Relaxed crystal structures

Bi3Se4Br (C2/m), relaxed in optB86b-vdW:
{"group": "C2/m", "cell": {"a": 20.655, "b": 4.088, "c": 12.057, "beta": 115.19}, "sites": [["Bi", "4i", 0.0901, 0, 0.4671], ["Bi", "4i", 0.1485, 0, 0.9111], ["Bi", "4i", 0.326, 0, 0.7602], ["Se", "4i", 0.0742, 0, 0.2266], ["Se", "4i", 0.2549, 0, 0.1451], ["Se", "4i", 0.309, 0, 0.4754], ["Se", "4i", 0.4185, 0, 0.0105], ["Br", "4i", 0.4553, 0, 0.3346]]}

SrSn3Se4 (R-3m), relaxed in r2SCAN+rVV10:
{"group": "R-3m", "cell": {"a": 4.293, "c": 42.116}, "sites": [["Sr", "3a", 0, 0, 0], ["Sn", "3b", 0, 0, 0.5], ["Sn", "6c", 0, 0, 0.2479], ["Se", "6c", 0, 0, 0.377], ["Se", "6c", 0, 0, 0.126]]}

Pb3CdSe4 (Pm-3m), relaxed in r2SCAN+rVV10:
{"group": "Pm-3m", "cell": {"a": 6.031}, "sites": [["Cd", "1a", 0, 0, 0], ["Pb", "3c", 0, 0.5, 0.5], ["Se", "1b", 0.5, 0.5, 0.5], ["Se", "3d", 0.5, 0, 0]]}
